Relaxed structures from a DFT study of the Σ3 (111)[1-10] symmetric tilt grain boundary in fcc Ir

They can include metastable forms and reference structures, such as a clean host or a free molecule. Learned potentials proposed many of the starting structures, and made any amorphous part.

One form of the boundary (Ir12), relaxed in r2SCAN:
{"group": "P6_3/mmc", "cell": {"a": 2.719, "c": 26.646}, "sites": [["Ir", "2a", 0, 0, 0], ["Ir", "2b", 0, 0, 0.25], ["Ir", "4f", "1/3", "2/3", 0.1663], ["Ir", "4f", "1/3", "2/3", 0.5834]]}

The boundary's supercell (Ir144), relaxed in r2SCAN:
144
Lattice="8.1564 -4.7091 0 8.1564 4.7091 0 0 0 26.646" pbc="T T T"
Ir 7.477 -4.317 1.122
Ir 3.398 -1.962 1.122
Ir 6.117 -1.962 1.122
Ir 8.836 -1.962 1.122
Ir 11.555 -1.962 1.122
Ir 2.039 0.393 1.122
Ir 4.758 0.392 1.122
Ir 7.476 0.393 1.122
Ir 10.195 0.393 1.122
Ir 12.914 0.393 1.122
Ir 6.117 2.747 1.122
Ir 8.836 2.747 1.122
Ir 4.758 -2.747 3.329
Ir 7.476 -2.747 3.328
Ir 10.195 -2.747 3.329
Ir 0.68 -0.392 3.329
Ir 3.398 -0.393 3.329
Ir 6.117 -0.392 3.329
Ir 8.836 -0.393 3.329
Ir 11.554 -0.392 3.328
Ir 14.274 -0.392 3.328
Ir 4.758 1.962 3.329
Ir 7.476 1.962 3.329
Ir 10.195 1.962 3.329
Ir 6.117 -3.532 5.56
Ir 8.836 -3.532 5.559
Ir 2.039 -1.177 5.56
Ir 4.758 -1.177 5.559
Ir 7.476 -1.178 5.559
Ir 10.195 -1.177 5.56
Ir 12.914 -1.177 5.559
Ir 3.398 1.177 5.558
Ir 6.117 1.178 5.56
Ir 8.836 1.177 5.559
Ir 11.555 1.177 5.558
Ir 7.476 3.532 5.558
Ir 4.757 -2.747 7.789
Ir 7.477 -2.747 7.79
Ir 10.195 -2.747 7.789
Ir 0.679 -0.393 7.789
Ir 3.398 -0.392 7.79
Ir 6.117 -0.393 7.789
Ir 8.836 -0.392 7.789
Ir 11.555 -0.392 7.789
Ir 14.273 -0.393 7.789
Ir 4.757 1.962 7.789
Ir 7.476 1.962 7.79
Ir 10.195 1.962 7.789
Ir 7.477 -4.317 9.996
Ir 3.398 -1.962 9.996
Ir 6.117 -1.963 9.996
Ir 8.836 -1.962 9.996
Ir 11.555 -1.962 9.996
Ir 2.039 0.392 9.996
Ir 4.758 0.392 9.996
Ir 7.477 0.392 9.996
Ir 10.195 0.392 9.996
Ir 12.914 0.392 9.996
Ir 6.117 2.747 9.996
Ir 8.836 2.747 9.996
Ir 6.117 -3.532 12.221
Ir 8.836 -3.532 12.22
Ir 2.039 -1.178 12.221
Ir 4.758 -1.178 12.22
Ir 7.477 -1.178 12.22
Ir 10.196 -1.178 12.221
Ir 12.914 -1.178 12.22
Ir 3.399 1.177 12.22
Ir 6.117 1.177 12.221
Ir 8.836 1.177 12.22
Ir 11.555 1.177 12.22
Ir 7.477 3.532 12.22
Ir 4.758 -2.747 14.445
Ir 7.477 -2.747 14.445
Ir 10.196 -2.747 14.445
Ir 0.68 -0.393 14.445
Ir 3.399 -0.393 14.445
Ir 6.118 -0.393 14.445
Ir 8.836 -0.393 14.445
Ir 11.555 -0.392 14.445
Ir 14.274 -0.393 14.445
Ir 4.758 1.962 14.445
Ir 7.477 1.962 14.445
Ir 10.196 1.962 14.445
Ir 7.477 -4.317 16.652
Ir 3.399 -1.962 16.652
Ir 6.118 -1.962 16.652
Ir 8.836 -1.962 16.652
Ir 11.555 -1.962 16.652
Ir 2.039 0.392 16.651
Ir 4.758 0.392 16.652
Ir 7.477 0.393 16.652
Ir 10.196 0.392 16.652
Ir 12.915 0.393 16.652
Ir 6.118 2.747 16.652
Ir 8.837 2.747 16.651
Ir 6.118 -3.532 18.883
Ir 8.836 -3.532 18.881
Ir 2.039 -1.177 18.883
Ir 4.758 -1.177 18.881
Ir 7.477 -1.177 18.882
Ir 10.196 -1.178 18.883
Ir 12.915 -1.177 18.882
Ir 3.399 1.177 18.882
Ir 6.117 1.177 18.883
Ir 8.836 1.178 18.882
Ir 11.555 1.177 18.882
Ir 7.477 3.532 18.882
Ir 7.477 -4.316 21.112
Ir 3.399 -1.962 21.112
Ir 6.118 -1.962 21.112
Ir 8.836 -1.962 21.113
Ir 11.555 -1.962 21.112
Ir 2.039 0.393 21.112
Ir 4.758 0.392 21.112
Ir 7.477 0.392 21.112
Ir 10.196 0.393 21.112
Ir 12.915 0.392 21.113
Ir 6.118 2.747 21.112
Ir 8.836 2.747 21.113
Ir 4.758 -2.747 23.319
Ir 7.477 -2.747 23.319
Ir 10.196 -2.747 23.319
Ir 0.68 -0.392 23.319
Ir 3.399 -0.392 23.319
Ir 6.117 -0.392 23.319
Ir 8.836 -0.392 23.319
Ir 11.555 -0.392 23.319
Ir 14.274 -0.392 23.319
Ir 4.758 1.962 23.319
Ir 7.477 1.962 23.319
Ir 10.196 1.963 23.319
Ir 6.117 -3.532 25.544
Ir 8.836 -3.532 25.543
Ir 2.039 -1.177 25.544
Ir 4.758 -1.177 25.543
Ir 7.477 -1.177 25.543
Ir 10.195 -1.177 25.544
Ir 12.914 -1.177 25.543
Ir 3.398 1.178 25.543
Ir 6.117 1.178 25.544
Ir 8.836 1.178 25.543
Ir 11.555 1.178 25.543
Ir 7.477 3.532 25.543

The cleaved cell (Ir12), relaxed in r2SCAN:
12
Lattice="2.7188 0 0 1.3594 2.3546 0 0 0 39.646" pbc="T T F"
Ir 0.68 1.177 7.662
Ir 2.04 1.962 9.826
Ir 2.04 0.392 12.033
Ir 0.68 1.177 14.266
Ir 2.04 1.962 16.488
Ir 2.04 0.392 18.699
Ir 0.68 1.177 20.932
Ir 2.04 0.392 23.171
Ir 2.04 1.962 25.378
Ir 0.68 1.177 27.613
Ir 2.04 0.392 29.821
Ir 2.04 1.962 31.984

The cleaved cell (Ir12), relaxed in r2SCAN with forces of up to 0.14 eV/Å left:
12
Lattice="2.7188 0 0 1.3594 2.3546 0 0 0 39.646" pbc="T T F"
Ir 2.04 0.392 7.644
Ir 0.68 1.177 9.809
Ir 2.04 1.962 12.022
Ir 2.04 0.392 14.244
Ir 0.68 1.177 16.478
Ir 2.04 0.392 18.716
Ir 2.04 1.962 20.925
Ir 0.68 1.177 23.157
Ir 2.04 0.392 25.378
Ir 2.04 1.962 27.601
Ir 0.68 1.177 29.823
Ir 2.04 1.962 32.002
